Relaxed surfaces of K3Ir6SiGe5 (Imm2)

Miller indices refer to the conventional cell with roughly a = 4.2 Å, b = 12.4 Å, c = 11.3 Å. A slab's termination, or an adsorbate's site, needn't be the most stable one. Unless it was free, the lattice is the bulk crystal's, which may come from another functional.

A (001) slab (20 Ge, 24 Ir, 12 K and 4 Si atoms), relaxed in r2SCAN with the first 18 atoms held:
60
Lattice="8.3217 0 0 4.1608 12.4711 0 0 0 26.9678" pbc="T T F"
Ge 0 0 11.772
Ge 4.161 0 11.772
Ge 4.161 4.082 11.981
Ge 8.322 4.082 11.981
Ge 4.161 8.389 11.981
Ge 8.322 8.389 11.981
K 2.08 1.931 13.496
K 6.241 1.931 13.496
K 2.08 6.236 13.472
K 6.241 6.236 13.472
K 6.241 10.54 13.496
K 10.402 10.54 13.496
Ge 4.161 4.095 14.965
Ge 8.322 4.095 14.965
Ge 4.161 8.376 14.965
Ge 8.322 8.376 14.965
Si 0 0 15.369
Si 4.161 0 15.369
K 0 0 7.696
K 4.161 4.318 7.821
K 8.322 8.153 7.821
Ge 2.079 2.134 9.302
Ge 6.242 2.134 9.302
Ge 6.24 10.337 9.302
Ge 10.403 10.337 9.302
Si 2.08 6.236 9.689
Si 6.241 6.236 9.689
Ir 2.087 0 10.507
Ir 6.235 0 10.507
Ir 4.161 2.093 10.584
Ir 8.322 2.104 10.585
Ir 4.161 10.367 10.585
Ir 8.322 10.379 10.584
Ir 2.075 4.153 10.721
Ir 6.246 4.153 10.721
Ir 6.236 8.318 10.721
Ir 10.407 8.318 10.721
Ir 4.161 6.24 10.785
Ir 8.322 6.231 10.785
Ir 2.087 4.141 16.219
Ir 6.234 4.141 16.219
Ir 4.161 6.229 16.164
Ir 8.322 6.242 16.164
Ir 6.248 8.33 16.219
Ir 10.395 8.33 16.219
Ir 4.161 2.089 16.347
Ir 8.322 10.382 16.347
Ir 2.075 0 16.434
Ir 6.247 0 16.434
Ir 8.322 2.078 16.352
Ir 4.161 10.393 16.352
Ge 2.08 6.236 17.459
Ge 6.241 6.236 17.459
Ge 2.083 2.15 17.64
Ge 6.239 2.15 17.64
Ge 6.244 10.321 17.64
Ge 10.399 10.321 17.64
K 4.161 0 19.242
K 8.322 4.275 19.169
K 4.161 8.196 19.169

A (001) slab (10 Ge, 12 Ir, 6 K and 2 Si atoms), relaxed in r2SCAN with the first 14 atoms held:
30
Lattice="4.1608 0 0 0 12.4711 0 0 0 25.4528" pbc="T T F"
Ir 2.08 0 10.479
Ir 0 2.096 10.55
Ir 0 10.375 10.55
Ir 2.08 4.155 10.697
Ir 2.08 8.316 10.697
Ir 0 6.236 10.767
Ge 0 0 11.772
Ge 0 4.082 11.981
Ge 0 8.389 11.981
K 2.08 1.931 13.496
K 2.08 6.236 13.472
K 2.08 10.54 13.496
Ge 0 4.095 14.965
Ge 0 8.376 14.965
K 0 0 7.7
K 0 4.268 7.81
K 0 8.203 7.81
Ge 2.08 2.131 9.255
Ge 2.08 10.34 9.255
Si 2.08 6.236 9.639
Si 0 0 15.261
Ir 0 6.236 16.142
Ir 2.08 4.139 16.192
Ir 2.08 8.332 16.192
Ir 2.08 0 16.315
Ir 0 2.064 16.278
Ir 0 10.407 16.278
Ge 2.08 6.236 17.427
Ge 2.08 2.121 17.558
Ge 2.08 10.35 17.558
